Relaxed structures from a DFT study of these cases:
- P in place of one Ti atom 0.2 Å below the Si/Ti-terminated Ti5Si3(0001) surface
- P in place of one Ti atom 1.1 Å below the Si/Ti-terminated Ti5Si3(0001) surface
- P in place of one Ti atom 3.8 Å below the Si/Ti-terminated Ti5Si3(0001) surface
- P in place of one Ti atom 5.1 Å below the Si/Ti-terminated Ti5Si3(0001) surface

They can include metastable forms, forms that only their symmetry keeps from distorting, and reference structures, such as a clean host or a free molecule. Many lattices were held, and may come from another functional. Learned potentials proposed many of the starting structures, and made any amorphous part.

A slab (1 P, 18 Si and 27 Ti atoms), relaxed in rev-vdW-DF2 with the first 16 atoms held:
46
Lattice="7.4436 0 0 -3.7218 6.4463 0 0 0 26.3" pbc="T T F"
Si 2.915 0 5.5
Ti 5.585 0 5.5
Ti 0.929 1.609 5.5
Si -1.458 2.524 5.5
Si 2.264 3.922 5.5
Ti -2.793 4.837 5.5
Ti 3.722 2.149 6.776
Ti 0 4.298 6.776
Ti 1.858 0 8.052
Si 4.529 0 8.052
Ti -0.929 1.609 8.052
Si 1.458 2.524 8.052
Si -2.264 3.922 8.052
Ti 2.793 4.837 8.052
Ti 3.722 2.149 9.328
Ti 0 4.298 9.328
Si 2.914 0 10.576
Ti 5.596 0 10.634
Ti 0.919 1.6 10.593
Si 5.981 2.532 10.614
Si 2.259 3.914 10.614
Ti 4.641 4.846 10.593
Ti 3.718 2.127 11.875
Ti -0.004 4.319 11.875
Ti 1.832 0 13.09
Si 1.444 2.529 13.12
Si 5.166 3.917 13.12
Ti 6.503 1.591 13.175
Ti 2.781 4.855 13.175
Si 4.495 0 13.25
Ti 3.694 2.195 14.444
Ti -0.027 4.251 14.444
Si 2.954 0 15.586
Ti 0.877 1.608 15.604
Ti 4.599 4.838 15.605
Ti 5.58 0 15.772
Si 5.905 2.584 15.822
Si 2.184 3.862 15.823
Ti 3.68 2.019 17.149
Ti -0.042 4.426 17.149
P 0.256 0 17.307
Si 1.407 2.544 18.055
Si 5.128 3.901 18.056
Ti 6.401 1.7 18.262
Ti 2.68 4.746 18.262
Si 4.566 0 18.399

A slab (1 P, 18 Si and 27 Ti atoms), relaxed in rev-vdW-DF2 with the first 16 atoms held:
46
Lattice="7.4436 0 0 -3.7218 6.4463 0 0 0 26.3" pbc="T T F"
Si 2.915 0 5.5
Ti 5.585 0 5.5
Ti 0.929 1.609 5.5
Si -1.458 2.524 5.5
Si 2.264 3.922 5.5
Ti -2.793 4.837 5.5
Ti 3.722 2.149 6.776
Ti 0 4.298 6.776
Ti 1.858 0 8.052
Si 4.529 0 8.052
Ti -0.929 1.609 8.052
Si 1.458 2.524 8.052
Si -2.264 3.922 8.052
Ti 2.793 4.837 8.052
Ti 3.722 2.149 9.328
Ti 0 4.298 9.328
Ti 5.605 0.005 10.588
Ti 0.933 1.588 10.586
Si -1.443 2.549 10.595
Si 2.231 3.92 10.61
Ti 4.628 4.847 10.598
Si -0.786 6.414 10.61
Ti 3.719 2.167 11.824
Ti -0.002 4.28 12.036
Si 4.533 0.073 13.049
Ti 6.542 1.545 13.078
Si 1.491 2.458 13.102
Ti 2.793 4.828 13.15
Ti -1.882 6.414 13.119
Si 5.168 3.877 13.154
Ti 3.726 2.131 14.377
P 0.374 4.513 14.425
Si 2.947 0.036 15.628
Ti 0.903 1.527 15.615
Si 5.943 2.535 15.578
Ti 1.913 6.425 15.594
Si 2.336 3.8 15.689
Ti 4.601 4.898 15.668
Ti -0.005 4.257 16.888
Ti 3.782 2.106 17.12
Ti -0.904 1.564 17.921
Ti 2.833 4.784 17.983
Ti -1.795 6.425 17.98
Si 1.454 2.506 18.138
Si -2.217 3.926 18.207
Si 0.862 6.364 18.156

A slab (1 P, 18 Si and 27 Ti atoms), relaxed in rev-vdW-DF2 with the first 16 atoms held:
46
Lattice="7.4436 0 0 -3.7218 6.4463 0 0 0 26.3" pbc="T T F"
Si 2.915 0 5.5
Ti 5.585 0 5.5
Ti 0.929 1.609 5.5
Si -1.458 2.524 5.5
Si 2.264 3.922 5.5
Ti -2.793 4.837 5.5
Ti 3.722 2.149 6.776
Ti 0 4.298 6.776
Ti 1.858 0 8.052
Si 4.529 0 8.052
Ti -0.929 1.609 8.052
Si 1.458 2.524 8.052
Si -2.264 3.922 8.052
Ti 2.793 4.837 8.052
Ti 3.722 2.149 9.328
Ti 0 4.298 9.328
Si 2.932 0 10.643
Ti 5.576 0 10.598
Ti 0.925 1.587 10.568
Si -1.456 2.525 10.588
Si 2.266 3.921 10.588
Ti -2.797 4.859 10.568
Ti 3.761 2.189 11.904
Ti 0.038 4.257 11.904
Si 4.511 0 13.135
Ti -0.936 1.643 13.116
Ti 2.785 4.802 13.117
Si 1.531 2.448 13.219
Si -2.191 3.996 13.222
P -3.363 6.445 14.247
Ti 3.823 2.136 14.5
Ti 0.104 4.309 14.5
Ti 1.992 6.445 15.692
Si -1.37 2.542 15.761
Si 2.351 3.902 15.765
Ti 1.053 1.607 15.876
Ti -2.669 4.838 15.878
Si -0.597 6.445 15.945
Ti 3.84 2.213 17.248
Ti 0.114 4.231 17.248
Ti -0.809 1.607 18.167
Ti 2.911 4.834 18.17
Si 0.946 6.445 18.235
Ti -1.687 6.445 18.292
Si 1.569 2.488 18.428
Si -2.154 3.956 18.433

A slab (1 P, 18 Si and 27 Ti atoms), relaxed in rev-vdW-DF2 with the first 16 atoms held:
46
Lattice="7.4436 0 0 -3.7218 6.4463 0 0 0 26.3" pbc="T T F"
Si 2.915 0 5.5
Ti 5.585 0 5.5
Ti 0.929 1.609 5.5
Si -1.458 2.524 5.5
Si 2.264 3.922 5.5
Ti -2.793 4.837 5.5
Ti 3.722 2.149 6.776
Ti 0 4.298 6.776
Ti 1.858 0 8.052
Si 4.529 0 8.052
Ti -0.929 1.609 8.052
Si 1.458 2.524 8.052
Si -2.264 3.922 8.052
Ti 2.793 4.837 8.052
Ti 3.722 2.149 9.328
Ti 0 4.298 9.328
Ti 0.933 1.621 10.548
Ti 4.655 4.825 10.548
Si 2.965 0 10.588
Ti 5.581 0 10.643
Si 5.966 2.535 10.617
Si 2.244 3.912 10.617
Ti 3.726 2.182 11.917
Ti 0.004 4.265 11.917
P 0.22 0 12.14
Si 4.409 0 13.204
Si 1.432 2.454 13.235
Si -2.29 3.993 13.235
Ti 6.409 1.643 13.304
Ti 2.687 4.803 13.304
Ti 3.66 2.153 14.516
Ti -0.061 4.294 14.516
Si 2.883 0 15.838
Ti 5.509 0 15.77
Ti 0.827 1.572 15.845
Si 5.888 2.55 15.81
Si 2.166 3.897 15.81
Ti 4.549 4.875 15.845
Ti 3.643 2.186 17.267
Ti -0.079 4.261 17.267
Ti 1.823 0 18.225
Ti 6.426 1.615 18.189
Ti 2.704 4.832 18.189
Si 4.471 0 18.335
Si 1.36 2.482 18.414
Si 5.082 3.965 18.415
